Relaxed crystal structures

KNb2O4 (Pmmn), relaxed in r2SCAN:
{"group": "Pmmn", "origin": 2, "cell": {"a": 5.914, "b": 13.473, "c": 5.11}, "sites": [["K", "4e", 0.25, -0.0033, 0.8029], ["Nb", "2a", 0.25, 0.25, 0.8442], ["Nb", "2b", 0.25, 0.75, 0.1673], ["Nb", "4f", 0.4943, 0.25, 0.3428], ["O", "4e", 0.25, 0.1591, 0.5088], ["O", "4e", 0.25, 0.8404, 0.4988], ["O", "8g", 0.5033, 0.1587, 0.0062]]}

KNb2O4 (Pmmn), relaxed in PBEsol:
{"group": "Pmmn", "origin": 2, "cell": {"a": 5.877, "b": 13.368, "c": 5.098}, "sites": [["K", "4e", 0.25, -0.0037, 0.7995], ["Nb", "2a", 0.25, 0.25, 0.8422], ["Nb", "2b", 0.25, 0.75, 0.1616], ["Nb", "4f", 0.4985, 0.25, 0.342], ["O", "4e", 0.25, 0.1593, 0.5094], ["O", "4e", 0.25, 0.8407, 0.4918], ["O", "8g", 0.5, 0.1583, 0.0083]]}

NaNb2O4 (Pmmn), relaxed in r2SCAN:
{"group": "Pmmn", "origin": 2, "cell": {"a": 5.894, "b": 12.061, "c": 5.106}, "sites": [["Na", "4e", 0.25, -0.0055, 0.8136], ["Nb", "2a", 0.25, 0.25, 0.8537], ["Nb", "2b", 0.25, 0.75, 0.1782], ["Nb", "4f", 0.4879, 0.25, 0.3483], ["O", "4e", 0.25, 0.1481, 0.5197], ["O", "4e", 0.25, 0.8509, 0.5052], ["O", "8g", 0.5082, 0.1478, 0.0119]]}

RbNb2O4 (Pmmn), relaxed in r2SCAN:
{"group": "Pmmn", "origin": 2, "cell": {"a": 5.909, "b": 14.103, "c": 5.132}, "sites": [["Rb", "4e", 0.25, -0.0029, 0.7951], ["Nb", "2a", 0.25, 0.25, 0.8463], ["Nb", "2b", 0.25, 0.75, 0.1702], ["Nb", "4f", 0.4934, 0.25, 0.3403], ["O", "4e", 0.25, 0.1634, 0.5068], ["O", "4e", 0.25, 0.8365, 0.4954], ["O", "8g", 0.5038, 0.1629, 0.0065]]}

RbNb2O4 (Amm2), relaxed in r2SCAN:
{"group": "Amm2", "cell": {"a": 16.298, "b": 5.869, "c": 5.888}, "sites": [["Nb", "4d", 0, 0.25, 0.25], ["O", "2a", 0, 0, 0.4999], ["Nb", "4c", 0.1312, 0, -0.0009], ["O", "8f", 0.1283, 0.2495, 0.2498], ["Rb", "4c", 0.2543, 0, 0.5066], ["O", "4c", 0.2555, 0, -0.0055], ["Nb", "4c", 0.3777, 0, 0.0345], ["O", "8f", 0.3772, 0.2405, 0.2399], ["Rb", "2b", 0.5, 0, 0.5135], ["O", "2b", 0.5, 0, -0.0083]]}

Rb4Nb9O16 (Fmm2), relaxed in r2SCAN:
{"group": "Fmm2", "cell": {"a": 47.639, "b": 5.852, "c": 5.857}, "sites": [["Nb", "4a", 0, 0, 0.032], ["O", "8c", 0, 0.2422, 0.2406], ["O", "8d", 0.0419, 0, -0.0035], ["Rb", "8d", 0.042, 0, 0.5069], ["Nb", "8d", 0.0847, 0, 0.0002], ["O", "16e", 0.0852, 0.2496, 0.2509], ["Nb", "16e", 0.1288, 0.2501, 0.251], ["O", "8d", 0.1306, 0, 0.5009], ["O", "16e", 0.1739, 0.25, 0.251], ["Nb", "8d", 0.1778, 0, 0.0009], ["O", "8d", 0.2165, 0, 0.0011], ["Rb", "8d", 0.2217, 0, 0.501]]}

K4Nb9O16 (Fmm2), relaxed in r2SCAN:
{"group": "Fmm2", "cell": {"a": 46.68, "b": 5.822, "c": 5.828}, "sites": [["Nb", "4a", 0, 0, 0.03], ["O", "8c", 0, 0.2438, 0.2411], ["O", "8d", 0.0422, 0, -0.0084], ["K", "8d", 0.0418, 0, 0.5072], ["Nb", "8d", 0.0854, 0, -0.004], ["O", "16e", 0.0855, 0.2496, 0.2465], ["Nb", "16e", 0.1302, 0.2501, 0.2467], ["O", "8d", 0.1323, 0, 0.4966], ["O", "16e", 0.1765, 0.2501, 0.2468], ["Nb", "8d", 0.1807, 0, -0.0034], ["O", "8d", 0.2201, 0, -0.0031], ["K", "8d", 0.222, 0, 0.4967]]}

K4Nb9O16 (Fmm2), relaxed in LDA:
{"group": "Fmm2", "cell": {"a": 45.868, "b": 5.75, "c": 5.754}, "sites": [["Nb", "4a", 0, 0, 0.025], ["O", "8c", 0, 0.2465, 0.2445], ["O", "8d", 0.0425, 0, -0.0065], ["K", "8d", 0.0418, 0, 0.5076], ["Nb", "8d", 0.0857, 0, -0.0033], ["O", "16e", 0.0859, 0.2498, 0.247], ["Nb", "16e", 0.1311, 0.25, 0.2473], ["O", "8d", 0.1328, 0, 0.4972], ["O", "16e", 0.1772, 0.25, 0.2473], ["Nb", "8d", 0.1813, 0, -0.0028], ["O", "8d", 0.2213, 0, -0.0025], ["K", "8d", 0.2221, 0, 0.4976]]}

Rb2Ti2Nb5O10 (I4/mmm), relaxed in r2SCAN:
{"group": "I4/mmm", "cell": {"a": 4.136, "c": 31.276}, "sites": [["Nb", "2a", 0, 0, 0], ["O", "4c", 0, 0.5, 0], ["Nb", "8g", 0, 0.5, 0.0691], ["O", "4e", 0, 0, 0.4322], ["Ti", "4e", 0, 0, 0.1442], ["O", "8g", 0, 0.5, 0.1332], ["O", "4e", 0, 0, 0.1996], ["Rb", "4e", 0, 0, 0.294]]}

Rb2Zr2Nb5O10 (I4/mmm), relaxed in r2SCAN:
{"group": "I4/mmm", "cell": {"a": 4.185, "c": 32.535}, "sites": [["Nb", "2a", 0, 0, 0], ["O", "4c", 0, 0.5, 0], ["Nb", "8g", 0, 0.5, 0.0657], ["O", "4e", 0, 0, 0.4344], ["Zr", "4e", 0, 0, 0.1428], ["O", "8g", 0, 0.5, 0.1286], ["O", "4e", 0, 0, 0.2013], ["Rb", "4e", 0, 0, 0.2897]]}

Rb4Nb9O16 (Cm), relaxed in r2SCAN:
{"group": "Cm", "cell": {"a": 5.847, "b": 5.842, "c": 24.164, "beta": 96.83}, "sites": [["Rb", "2a", 0.5, 0, 0], ["O", "2a", 0.0063, 0, 0.0128], ["Nb", "2a", 0.0439, 0, 0.0894], ["O", "4b", 0.2982, 0.25, 0.098], ["O", "2a", 0.5904, 0, 0.1839], ["Nb", "4b", 0.3423, 0.25, 0.1877], ["O", "4b", 0.3849, 0.25, 0.2744], ["Nb", "2a", 0.1352, 0, 0.2749], ["Rb", "2a", 0.6769, 0, 0.36], ["O", "2a", 0.1771, 0, 0.3602], ["Nb", "2a", 0.2183, 0, 0.4444], ["O", "4b", 0.4692, 0.25, 0.4458], ["Nb", "4b", 0.512, 0.2501, 0.5329], ["O", "2a", 0.7631, 0, 0.5355], ["O", "4b", 0.5552, 0.2495, 0.6218], ["Nb", "2a", 0.3094, 0, 0.6296], ["O", "2a", 0.3443, 0, 0.7077], ["Rb", "2a", 0.8542, 0, 0.7137], ["O", "4b", 0.632, 0.2444, 0.7968], ["Nb", "2a", 0.4229, 0, 0.8031], ["O", "2a", 0.4292, 0, 0.8788], ["Rb", "2a", 0.9485, 0, 0.8883]]}

Rb4Nb9O16 (C2/m), relaxed in r2SCAN:
{"group": "C2/m", "cell": {"a": 5.846, "b": 5.841, "c": 48.024, "beta": 89.87}, "sites": [["Rb", "4i", 0.2496, 0, 0.028], ["O", "4i", 0.7496, 0, 0.0333], ["Nb", "4i", 0.7488, 0, 0.0718], ["O", "8j", -0.0012, 0.25, 0.0756], ["O", "4i", 0.248, 0, 0.1187], ["Nb", "8j", -0.002, 0.25, 0.1204], ["O", "8j", -0.0029, 0.25, 0.1638], ["Nb", "4i", 0.7471, 0, 0.1642], ["Rb", "4i", 0.2464, 0, 0.2066], ["O", "4i", 0.7464, 0, 0.2066], ["Nb", "4i", 0.7455, 0, 0.2489], ["O", "8j", -0.0043, 0.25, 0.2494], ["Nb", "8j", -0.0052, 0.2501, 0.2929], ["O", "4i", 0.2447, 0, 0.2944], ["O", "8j", -0.0064, 0.2496, 0.3374], ["Nb", "4i", 0.7439, 0, 0.3415], ["O", "4i", 0.7402, 0, 0.3803], ["Rb", "4i", 0.2464, 0, 0.3839], ["O", "8j", 0.9826, 0.2447, 0.4253], ["Nb", "4i", 0.77, 0, 0.4288], ["O", "4i", 0.7399, 0, 0.4663], ["Rb", "4i", 0.2536, 0, 0.4721]]}
